Relaxed structures: Bi2Si2O7

In Bi2Si2O7 at 12 GPa, every Si atom was replaced by Ge or Sn. Each began in the structure of Bi2Si2O7, and the atoms and the lattice relaxed at 12 GPa within its symmetry.

Bi2Si2O7 (C2/m), at 12 GPa, relaxed in rev-vdW-DF2 (VASP):
{"group": "C2/m", "cell": {"a": 6.978, "b": 7.902, "c": 4.809, "beta": 97.13}, "sites": [["Bi", "4g", 0, 0.2694, 0], ["O", "2c", 0, 0, 0.5], ["O", "4i", 0.1426, 0.5, 0.2212], ["O", "8j", 0.219, 0.3349, 0.7139], ["Si", "4i", 0.2353, 0, 0.4665]]}

Bi2Si2O7 (C2/m), at 12 GPa, relaxed in r2SCAN+D3(BJ) (our DFT code):
{"group": "C2/m", "cell": {"a": 6.929, "b": 7.861, "c": 4.775, "beta": 97.19}, "sites": [["Bi", "4g", 0, 0.2704, 0], ["O", "2c", 0, 0, 0.5], ["O", "4i", 0.1432, 0.5, 0.2207], ["O", "8j", 0.2176, 0.3359, 0.7127], ["Si", "4i", 0.235, 0, 0.4666]]}

Bi2Si2O7 (C2/m), at 12 GPa, relaxed in MS0 (VASP):
{"group": "C2/m", "cell": {"a": 6.973, "b": 8.19, "c": 4.74, "beta": 97.6}, "sites": [["Bi", "4g", 0, 0.28, 0], ["O", "2c", 0, 0, 0.5], ["O", "4i", 0.1401, 0.5, 0.2315], ["O", "8j", 0.2265, 0.3402, 0.7199], ["Si", "4i", 0.2306, 0, 0.4579]]}

Bi2Si2O7 (C2/m), at 12 GPa, relaxed in optB88-vdW (CP2K):
{"group": "C2/m", "cell": {"a": 7.055, "b": 8.124, "c": 4.791, "beta": 97.05}, "sites": [["Bi", "4g", 0, 0.2748, 0], ["O", "2c", 0, 0, 0.5], ["O", "4i", 0.1442, 0.5, 0.2269], ["O", "8j", 0.224, 0.3377, 0.7148], ["Si", "4i", 0.2325, 0, 0.4619]]}

Bi2Ge2O7 (C2/m), at 12 GPa, relaxed in r2SCAN (our DFT code):
{"group": "C2/m", "cell": {"a": 7.194, "b": 7.525, "c": 4.982, "beta": 96.54}, "sites": [["Bi", "4g", 0, 0.257, 0], ["Ge", "4i", 0.2442, 0, 0.4758], ["O", "2c", 0, 0, 0.5], ["O", "4i", 0.1244, 0.5, 0.2081], ["O", "8j", 0.2127, 0.3181, 0.722]]}

Bi2Ge2O7 (C2/m), at 12 GPa, relaxed in PBEsol (our DFT code):
{"group": "C2/m", "cell": {"a": 7.219, "b": 7.365, "c": 4.988, "beta": 96.05}, "sites": [["Bi", "4g", 0, 0.2507, 0], ["Ge", "4i", 0.2458, 0, 0.48], ["O", "2c", 0, 0, 0.5], ["O", "4i", 0.1194, 0.5, 0.2074], ["O", "8j", 0.2139, 0.3138, 0.7233]]}

Bi2Sn2O7 (C2/m), at 12 GPa, relaxed in r2SCAN (our DFT code):
{"group": "C2/m", "cell": {"a": 8.041, "b": 6.603, "c": 5.163, "beta": 91.97}, "sites": [["Bi", "4g", 0, 0.2425, 0], ["O", "2c", 0, 0, 0.5], ["O", "4i", 0.0395, 0.5, 0.2502], ["O", "8j", 0.2329, 0.2741, 0.7457], ["Sn", "4i", 0.2486, 0.5, 0.48]]}

Bi2Sn2O7 (C2/m), at 12 GPa, relaxed in PBEsol (our DFT code):
{"group": "C2/m", "cell": {"a": 7.955, "b": 6.599, "c": 5.168, "beta": 91.57}, "sites": [["Bi", "4g", 0, 0.2396, 0], ["O", "2c", 0, 0, 0.5], ["O", "4i", 0.0289, 0.5, 0.2551], ["O", "8j", 0.2377, 0.2692, 0.7478], ["Sn", "4i", 0.243, 0.5, 0.4848]]}

Bi2Sn2O7 (C2/m), at 12 GPa, relaxed in rev-vdW-DF2 (VASP):
{"group": "C2/m", "cell": {"a": 8.006, "b": 6.636, "c": 5.198, "beta": 91.54}, "sites": [["Bi", "4g", 0, 0.2394, 0], ["O", "2c", 0, 0, 0.5], ["O", "4i", 0.029, 0.5, 0.2552], ["O", "8j", 0.2377, 0.2695, 0.7481], ["Sn", "4i", 0.2429, 0.5, 0.4847]]}

Bi2Sn2O7 (C2/m), at 12 GPa, relaxed in r2SCAN+D3(BJ) (our DFT code):
{"group": "C2/m", "cell": {"a": 8.004, "b": 6.582, "c": 5.151, "beta": 91.87}, "sites": [["Bi", "4g", 0, 0.2416, 0], ["O", "2c", 0, 0, 0.5], ["O", "4i", 0.0368, 0.5, 0.2516], ["O", "8j", 0.2341, 0.273, 0.7463], ["Sn", "4i", 0.2473, 0.5, 0.4809]]}

Bi2Sn2O7 (C2/m), at 12 GPa, relaxed in MS0 (VASP):
{"group": "C2/m", "cell": {"a": 8.015, "b": 6.593, "c": 5.183, "beta": 91.79}, "sites": [["Bi", "4g", 0, 0.2406, 0], ["O", "2c", 0, 0, 0.5], ["O", "4i", 0.0331, 0.5, 0.2536], ["O", "8j", 0.2355, 0.2706, 0.7462], ["Sn", "4i", 0.2464, 0.5, 0.4808]]}

Bi2Sn2O7 (C2/m), at 12 GPa, relaxed in optB88-vdW (CP2K):
{"group": "C2/m", "cell": {"a": 8.115, "b": 6.761, "c": 5.239, "beta": 91.84}, "sites": [["Bi", "4g", 0, 0.2413, 0], ["O", "2c", 0, 0, 0.5], ["O", "4i", 0.0385, 0.5, 0.2514], ["O", "8j", 0.2338, 0.2743, 0.7469], ["Sn", "4i", 0.246, 0.5, 0.4847]]}
